Relaxed point defects in LiZr15Hf4ScO39 (P1)

Each is one defect in a periodic cell, named by the atoms that it adds and removes. Nearby atoms may have rearranged, and its site needn't be the most stable one. Unless it was free, the lattice is the bulk crystal's, which may come from another functional.

One Zr vacancy (Hf12Li3O117Sc3Zr44), relaxed in r2SCAN:
179
Lattice="10.4077 -6.788 -0.0009 22.0578 0.0067 -0.0061 12.6809 -8.7573 14.1226" pbc="T T T"
O 28.566 -5.514 0.183
O 13.728 -5.552 0.312
O 21.049 -5.48 0.314
O 16.636 -6.288 0.484
O 31.366 -6.226 0.484
O 24.015 -6.185 0.633
O 18.927 -3.884 0.739
O 26.21 -3.942 0.742
O 11.594 -3.861 0.755
O 15.536 -2.841 0.829
O 22.868 -2.708 0.841
O 8.126 -2.783 0.901
Sc 13.743 -3.723 1.111
Zr 24.257 -4.179 1.236
Sc 6.156 -3.822 1.243
Sc 20.948 -3.544 1.183
Zr 16.981 -4.265 1.307
Zr 9.608 -4.246 1.316
Li 15.557 -0.881 1.33
Hf 22.127 -6.775 1.408
Zr 32.815 -7.488 1.549
Hf 14.786 -7 1.519
Hf 29.407 -6.918 1.495
Zr 18.126 -7.572 1.556
Li 12.356 -5.421 1.916
Li 19.656 -5.422 1.852
O 5.83 -1.631 2.038
O 20.534 -1.596 1.953
O 12.822 -7.309 2.13
O 20.162 -7.252 2.111
O 27.558 -7.213 2.152
O 15.157 -5.111 2.391
O 7.78 -5.013 2.377
O 22.514 -4.912 2.379
O 10.684 -5.676 2.576
O 18.013 -5.704 2.573
O 24.81 -3.312 3.06
O 10.063 -3.199 3.052
O 17.362 -3.199 3.065
O 20.287 -3.954 3.245
O 13.007 -3.832 3.194
O 27.635 -3.948 3.335
O 25.425 -8.203 3.393
O 22.333 -7.454 3.419
O 32.938 -8.32 3.507
O 18.286 -8.332 3.552
O 29.491 -7.273 3.754
Hf 27.428 -8.173 3.912
Hf 12.887 -8.245 4.036
Hf 20.281 -8.214 4.011
Hf 16.361 -8.775 4.14
Hf 30.977 -8.743 4.126
Hf 23.753 -8.761 4.26
Zr 11.043 -4.603 4.333
Zr 18.415 -4.627 4.322
Hf 29.201 -5.176 4.356
Hf 14.524 -5.135 4.37
Hf 21.898 -5.077 4.376
Zr 25.861 -4.527 4.458
O 12.613 -6.091 4.683
O 20.039 -6.113 4.701
O 27.232 -6.096 4.76
O 23.947 -5.191 4.819
O 9.144 -5.068 4.906
O 16.498 -5.1 4.908
O 29.197 -9.497 5.15
O 14.464 -9.396 5.163
O 21.806 -9.439 5.16
O 21.676 -3.368 5.348
O 6.904 -3.408 5.41
O 14.293 -3.409 5.435
O 16.775 -7.7 5.845
O 31.474 -7.69 5.836
O 24.112 -7.718 5.938
O 19.675 -8.366 6.082
O 26.998 -8.38 6.076
O 34.377 -8.348 6.088
O 14.563 -6.02 6.33
O 21.957 -5.973 6.31
O 29.26 -5.986 6.345
O 18.488 -4.978 6.496
O 11.127 -4.946 6.511
O 25.843 -4.885 6.558
Zr 20.021 -6.413 6.947
Zr 9.198 -5.931 6.88
Zr 16.564 -5.945 6.883
Zr 23.934 -5.914 6.896
Zr 12.651 -6.388 6.96
Zr 27.362 -6.428 6.971
Zr 17.78 -9.126 7.113
Zr 32.475 -9.095 7.11
Zr 21.216 -9.6 7.226
Zr 28.566 -9.6 7.18
Zr 25.154 -9.128 7.181
Zr 35.914 -9.546 7.263
O 33.997 -10.566 7.544
O 19.305 -10.574 7.568
O 26.66 -10.589 7.565
O 30.568 -9.546 7.708
O 23.215 -9.561 7.754
O 15.855 -9.515 7.752
O 18.109 -7.153 7.969
O 10.739 -7.146 7.965
O 25.474 -7.136 7.991
O 21.007 -7.831 8.212
O 28.337 -7.845 8.216
O 13.602 -7.817 8.255
O 30.849 -12.153 8.676
O 38.176 -12.151 8.703
O 23.493 -12.139 8.689
O 15.954 -6.068 8.941
O 23.318 -6.06 8.929
O 30.66 -6.051 8.938
O 21.264 -10.453 9.205
O 28.626 -10.452 9.168
O 35.965 -10.429 9.182
O 32.527 -9.402 9.33
O 17.824 -9.422 9.354
O 25.183 -9.414 9.362
Zr 15.916 -10.383 9.732
Zr 23.265 -10.39 9.741
Zr 30.615 -10.382 9.713
Zr 19.337 -10.877 9.806
Zr 26.715 -10.88 9.809
Zr 34.033 -10.864 9.779
Zr 17.498 -7.28 10.045
Zr 32.198 -7.283 10.042
Zr 14.071 -6.775 9.989
Zr 21.423 -6.791 9.961
Zr 28.763 -6.791 9.972
Zr 24.87 -7.284 10.07
O 22.95 -8.256 10.412
O 30.274 -8.253 10.395
O 15.583 -8.248 10.414
O 12.138 -7.176 10.576
O 19.508 -7.24 10.556
O 26.857 -7.248 10.59
O 17.444 -11.611 10.82
O 24.793 -11.609 10.823
O 32.17 -11.614 10.795
O 35.044 -12.287 11.033
O 20.303 -12.321 11.085
O 27.703 -12.303 11.05
O 19.783 -9.833 11.529
O 27.08 -9.824 11.511
O 34.513 -9.791 11.472
O 22.68 -10.502 11.833
O 30.037 -10.547 11.757
O 37.371 -10.499 11.781
O 32.269 -8.174 11.982
O 17.546 -8.131 12.039
O 24.895 -8.096 12.077
O 24.527 -13.859 12.196
O 31.891 -13.881 12.177
O 39.223 -13.846 12.184
Zr 12.18 -8.049 12.545
Zr 22.979 -8.538 12.638
Zr 19.551 -8.063 12.551
Zr 26.939 -8.084 12.606
Zr 35.472 -11.214 12.736
Zr 15.629 -8.539 12.663
Zr 30.311 -8.544 12.658
Zr 20.732 -11.271 12.81
Zr 28.152 -11.216 12.803
Zr 24.223 -11.753 12.926
Zr 38.918 -11.755 12.9
Zr 31.556 -11.746 12.884
O 29.656 -12.756 13.204
O 22.272 -12.718 13.245
O 36.945 -12.72 13.201
O 18.815 -11.632 13.438
O 26.212 -11.641 13.381
O 33.556 -11.606 13.358
O 28.459 -9.269 13.526
O 13.712 -9.252 13.636
O 21.085 -9.278 13.659
O 16.557 -10.011 13.943
O 31.28 -10.005 13.926
O 24.051 -9.946 13.957
